Relaxed point defects in LiGe2N3 (Imm2)

Each is one defect in a periodic cell, named by the atoms that it adds and removes. Nearby atoms may have rearranged, and its site needn't be the most stable one. Unless it was free, the lattice is the bulk crystal's, which may come from another functional.

Li in place of one Ge atom (Ge47Li25N72, charge -3), relaxed in r2SCAN:
144
Lattice="9.2543 0 -9.0248 9.2543 0 9.0248 0 -9.4568 -9.0248" pbc="T T T"
Li 6.149 -9.452 -13.575
Li 9.256 -9.452 -13.589
Li 12.362 -9.452 -13.575
Ge 9.256 -6.254 -13.566
N 9.256 -4.726 -12.588
N 6.17 -7.74 -12.356
N 9.256 -7.729 -12.364
N 12.342 -7.739 -12.356
Ge 4.622 -7.911 -11.272
Ge 7.715 -7.911 -11.288
Ge 10.797 -7.911 -11.288
Ge 13.89 -7.91 -11.272
Li 7.714 -4.723 -11.334
Li 10.797 -4.723 -11.334
N 1.552 -9.456 -10.332
N 4.636 -9.453 -10.315
N 13.876 -9.452 -10.315
N 16.96 -9.455 -10.332
N 7.714 -9.44 -10.328
N 10.798 -9.44 -10.328
N 4.655 -6.444 -10.09
N 7.721 -6.435 -10.099
N 10.791 -6.434 -10.099
N 13.858 -6.444 -10.09
N 7.715 -3.011 -10.106
N 10.796 -3.011 -10.106
Li 6.177 -9.453 -9.067
Li 12.334 -9.453 -9.067
Li 3.075 -9.439 -9.071
Li 9.256 -9.432 -9.08
Li 15.436 -9.439 -9.071
Ge 6.17 -6.263 -9.018
Ge 9.256 -6.255 -9.016
Ge 12.342 -6.263 -9.018
Ge 6.171 -3.194 -9.019
Ge 9.256 -3.182 -9.017
Ge 12.341 -3.194 -9.019
N 6.199 -4.726 -8.06
N 9.256 -4.72 -8.063
N 12.312 -4.726 -8.06
N 3.08 -7.746 -7.839
N 6.176 -7.74 -7.833
N 9.256 -7.729 -7.833
N 12.336 -7.74 -7.833
N 15.432 -7.746 -7.839
N 9.256 -1.713 -7.836
Ge 1.488 -7.938 -6.798
Ge 4.608 -7.915 -6.77
Ge 13.903 -7.915 -6.77
Ge 17.023 -7.938 -6.798
Li 4.645 -4.732 -6.818
Li 7.724 -4.726 -6.801
Li 10.788 -4.726 -6.801
Li 13.866 -4.732 -6.818
Ge 7.714 -1.513 -6.75
Ge 10.798 -1.514 -6.751
Ge 7.713 -7.918 -6.746
Ge 10.799 -7.917 -6.746
N 4.642 -9.453 -5.813
N 7.71 -9.452 -5.795
N 10.801 -9.452 -5.795
N 13.869 -9.453 -5.813
N 7.676 -0.005 -5.772
N 10.836 -0.005 -5.772
N 1.552 -6.455 -5.585
N 16.96 -6.455 -5.585
N 4.631 -6.434 -5.589
N 7.715 -6.434 -5.576
N 10.797 -6.433 -5.576
N 13.881 -6.434 -5.588
N 4.633 -3.01 -5.591
N 7.714 -3.014 -5.589
N 10.797 -3.014 -5.59
N 13.878 -3.01 -5.591
Li 9.256 -9.443 -4.537
Ge 3.081 -6.263 -4.518
Ge 6.168 -6.275 -4.488
Ge 9.256 -6.272 -4.473
Ge 12.344 -6.275 -4.488
Ge 15.431 -6.263 -4.518
Ge 3.088 -3.192 -4.511
Ge 6.174 -3.194 -4.504
Ge 9.256 -3.19 -4.503
Ge 12.337 -3.194 -4.504
Ge 15.424 -3.191 -4.511
N 3.093 -4.727 -3.554
N 6.173 -4.725 -3.553
N 9.256 -4.718 -3.556
N 12.339 -4.725 -3.553
N 15.419 -4.727 -3.553
N 6.151 -7.784 -3.364
N 12.361 -7.784 -3.364
N 9.256 -7.756 -3.322
N 3.094 -1.716 -3.33
N 6.17 -1.708 -3.329
N 9.256 -1.703 -3.33
N 12.342 -1.708 -3.33
N 15.418 -1.716 -3.329
Li 10.77 -4.75 -2.25
Li 4.641 -4.738 -2.289
Li 13.87 -4.738 -2.289
Ge 1.541 -1.518 -2.259
Ge 16.97 -1.518 -2.259
Ge 7.705 -7.865 -2.202
Ge 10.807 -7.865 -2.202
Li 7.741 -4.751 -2.25
Ge 4.631 -1.532 -2.241
Ge 7.716 -1.538 -2.234
Ge 10.796 -1.538 -2.234
Ge 13.881 -1.532 -2.241
N 7.631 -6.394 -1.156
N 10.881 -6.395 -1.156
N 4.629 -3.014 -1.07
N 7.717 -2.999 -1.068
N 10.794 -2.999 -1.068
N 13.882 -3.014 -1.07
Li 9.255 -9.39 -0.052
Ge 6.232 -6.268 -0.029
Ge 12.281 -6.269 -0.03
Li 9.256 -6.237 0.006
Ge 6.193 -3.216 0.009
Ge 12.318 -3.216 0.009
Ge 9.255 -3.258 0.091
N 6.116 -4.742 0.961
N 12.395 -4.742 0.961
N 9.255 -4.654 1.102
N 9.256 -7.842 1.194
N 3.084 -1.712 1.181
N 6.174 -1.712 1.178
N 12.338 -1.712 1.178
N 15.428 -1.712 1.18
N 9.256 -1.61 1.154
Li 10.791 -4.754 2.166
Li 7.72 -4.747 2.169
Ge 7.73 -1.52 2.248
Ge 10.782 -1.52 2.248
Ge 4.633 -1.528 2.255
Ge 13.878 -1.528 2.254
N 7.703 -2.995 3.439
N 10.809 -2.994 3.44
Ge 9.256 -3.199 4.492
Li 6.171 -0.003 4.47
Li 12.34 -0.003 4.47
N 9.256 -1.723 5.683
